Relaxed structures: P6/mmm MgB2(10-10) on P-3m1 Pd3P2S8(0001)

4 cells of MgB2(10-10) on 1 of Pd3P2S8(0001), with [2-42-3] along [11-20]; the film is strained by −1.7% and −3.1% in the plane and +0.2% along its normal. The learned potential PET-MAD placed the film on the substrate, for up to three pairs of terminations. DFT then relaxed up to 6 Å on each side of the interface, with the rest of the substrate held and the rest of the film rigid, and the same atoms of each slab alone.

The interface (40 B, 20 Mg, 6 P, 9 Pd and 24 S atoms), relaxed in r2SCAN+rVV10:
99
Lattice="6.8632 0 0 -3.4316 5.9437 0 0 0 50.4" pbc="T T F"
S 3.428 1.979 6.985
P 3.432 1.985 8.882
S 1.843 1.07 9.95
S 3.434 3.817 9.95
S 5.018 1.069 9.952
Pd 3.429 0 11.305
Pd -1.714 2.975 11.308
Pd 1.711 2.977 11.304
S 0.001 2.13 12.657
S -1.588 4.881 12.661
S 1.585 4.881 12.657
P 0 3.963 13.72
S 3.432 1.981 14.243
S 0 3.963 15.626
P 3.432 1.981 16.149
S 1.845 1.066 17.203
S 5.018 1.066 17.203
S 3.432 3.813 17.203
Pd 3.432 0 18.565
Pd -1.716 2.972 18.565
Pd 1.716 2.972 18.565
S 0 2.131 19.926
S -1.586 4.878 19.926
S 1.586 4.878 19.926
P 0 3.963 20.981
S 3.432 1.981 21.504
S 0 3.963 22.886
P 3.432 1.981 23.41
S 1.841 1.053 24.458
S 5.004 1.073 24.495
S 3.439 3.821 24.459
Pd 1.752 2.95 25.814
Pd 3.414 0.026 25.867
Pd 5.115 2.972 25.867
S -0.006 2.058 27.173
S 1.642 4.916 27.176
S -1.562 4.862 27.355
P 0.126 3.885 28.133
S 1.004 3.371 29.991
B 0.035 2.285 31.24
B 1.459 4.752 31.241
B 2.458 0.54 31.443
B 4.181 3.525 31.443
B -1.36 2.83 31.946
B 0.289 5.686 31.946
B 1.188 1.333 31.959
B 2.86 4.228 31.96
Mg 5.89 0.548 32.714
Mg 3.337 2.022 32.942
Mg -1.846 5.014 32.954
Mg 0.741 3.521 33.055
B 1.166 1.273 33.791
B -1.416 2.761 33.786
B 2.9 4.277 33.791
B 0.321 5.769 33.786
B 2.46 0.548 34.678
B -0.122 2.022 34.663
B 4.175 3.518 34.678
B 1.608 5.018 34.663
Mg 4.606 1.29 35.551
Mg 2.032 2.775 35.568
Mg -0.547 4.264 35.57
Mg -3.121 5.75 35.552
B 2.458 0.548 36.438
B -0.115 2.034 36.438
B 4.174 3.52 36.438
B 1.6 5.006 36.438
B 1.17 1.29 37.327
B -1.403 2.776 37.327
B 2.886 4.262 37.327
B 0.312 5.748 37.327
Mg 5.887 0.549 38.214
Mg 3.314 2.035 38.214
Mg 0.74 3.521 38.214
Mg -1.834 5.007 38.214
B 1.172 1.292 39.097
B -1.402 2.778 39.097
B 2.888 4.263 39.097
B 0.314 5.749 39.097
B 2.459 0.548 39.963
B -0.115 2.034 39.963
B 4.175 3.52 39.963
B 1.601 5.006 39.963
Mg 4.602 1.293 40.822
Mg 2.029 2.779 40.822
Mg -0.545 4.265 40.822
Mg -3.119 5.751 40.822
B 2.459 0.549 41.751
B -0.114 2.035 41.751
B 4.175 3.521 41.751
B 1.602 5.007 41.751
B 1.173 1.293 42.534
B -1.4 2.779 42.534
B 2.889 4.265 42.534
B 0.315 5.751 42.534
Mg 5.888 0.55 43.48
Mg 3.315 2.036 43.48
Mg 0.741 3.522 43.48
Mg -1.833 5.008 43.48

The strained slab of P6/mmm MgB2(10-10) alone (40 B and 20 Mg atoms), relaxed in r2SCAN+rVV10:
60
Lattice="6.8632 0 0 -3.4316 5.9437 0 0 0 25.6" pbc="T T F"
B 2.452 0.549 6.763
B -0.123 2.035 6.763
B 4.167 3.521 6.763
B 1.594 5.007 6.763
B 1.164 1.292 7.248
B -1.409 2.778 7.248
B 2.881 4.264 7.248
B 0.307 5.75 7.248
Mg 5.883 0.549 8.283
Mg 3.309 2.035 8.283
Mg 0.735 3.521 8.283
Mg -1.838 5.007 8.283
B 1.164 1.292 9.145
B -1.409 2.778 9.146
B 2.88 4.264 9.146
B 0.306 5.75 9.145
B 2.451 0.549 9.996
B -0.122 2.035 9.996
B 4.167 3.521 9.996
B 1.593 5.007 9.996
Mg 4.596 1.292 10.906
Mg 2.022 2.778 10.906
Mg -0.552 4.264 10.906
Mg -3.125 5.75 10.906
B 2.451 0.549 11.776
B -0.122 2.035 11.776
B 4.167 3.521 11.776
B 1.593 5.007 11.776
B 1.163 1.291 12.665
B -1.41 2.777 12.665
B 2.879 4.263 12.665
B 0.305 5.748 12.665
Mg 5.881 0.55 13.552
Mg 3.307 2.036 13.552
Mg 0.733 3.522 13.552
Mg -1.841 5.008 13.552
B 1.165 1.292 14.435
B -1.409 2.778 14.435
B 2.881 4.264 14.435
B 0.307 5.75 14.435
B 2.452 0.549 15.301
B -0.122 2.035 15.301
B 4.168 3.521 15.301
B 1.594 5.007 15.301
Mg 4.596 1.293 16.16
Mg 2.022 2.779 16.16
Mg -0.552 4.265 16.16
Mg -3.126 5.751 16.16
B 2.453 0.55 17.089
B -0.121 2.036 17.089
B 4.168 3.522 17.089
B 1.595 5.008 17.089
B 1.166 1.294 17.872
B -1.407 2.78 17.872
B 2.882 4.266 17.872
B 0.308 5.752 17.872
Mg 5.882 0.55 18.818
Mg 3.308 2.036 18.818
Mg 0.734 3.522 18.818
Mg -1.839 5.008 18.818

The strained slab of P6/mmm MgB2(10-10) alone (40 B and 20 Mg atoms), relaxed in r2SCAN+rVV10:
60
Lattice="6.8632 0 0 -3.4316 5.9437 0 0 0 25.6" pbc="T T F"
Mg 3.026 0.229 6.688
Mg 0.453 1.715 6.688
Mg 4.742 3.2 6.688
Mg 2.168 4.686 6.688
B 5.171 0.972 7.691
B 2.598 2.458 7.691
B 0.023 3.944 7.691
B -2.55 5.43 7.691
B 6.458 0.229 8.467
B 3.885 1.714 8.467
B 1.311 3.2 8.467
B -1.264 4.687 8.467
Mg 1.739 0.972 9.392
Mg -0.834 2.458 9.392
Mg 3.455 3.943 9.392
Mg 0.882 5.429 9.392
B 6.458 0.229 10.277
B 3.884 1.715 10.277
B 1.31 3.2 10.277
B -1.263 4.686 10.277
B 5.171 0.972 11.163
B 2.597 2.458 11.163
B 0.024 3.943 11.163
B -2.55 5.429 11.163
Mg 3.025 0.229 12.048
Mg 0.451 1.715 12.048
Mg 4.741 3.201 12.048
Mg 2.167 4.687 12.048
B 5.172 0.971 12.934
B 2.598 2.457 12.934
B 0.025 3.943 12.934
B -2.549 5.429 12.934
B 6.458 0.227 13.822
B 3.884 1.713 13.822
B 1.31 3.199 13.822
B -1.264 4.685 13.822
Mg 1.738 0.971 14.676
Mg -0.836 2.457 14.676
Mg 3.454 3.943 14.676
Mg 0.88 5.429 14.676
B 6.459 0.228 15.583
B 3.885 1.714 15.583
B 1.312 3.2 15.583
B -1.262 4.686 15.583
B 5.173 0.97 16.439
B 2.599 2.456 16.439
B 0.025 3.942 16.439
B -2.549 5.428 16.439
Mg 3.028 0.228 17.282
Mg 0.454 1.714 17.282
Mg 4.743 3.2 17.282
Mg 2.17 4.686 17.282
B 5.176 0.97 18.308
B 2.602 2.456 18.308
B 0.029 3.942 18.308
B -2.545 5.428 18.308
B 6.464 0.227 18.818
B 3.89 1.713 18.818
B 1.316 3.199 18.818
B -1.257 4.685 18.818
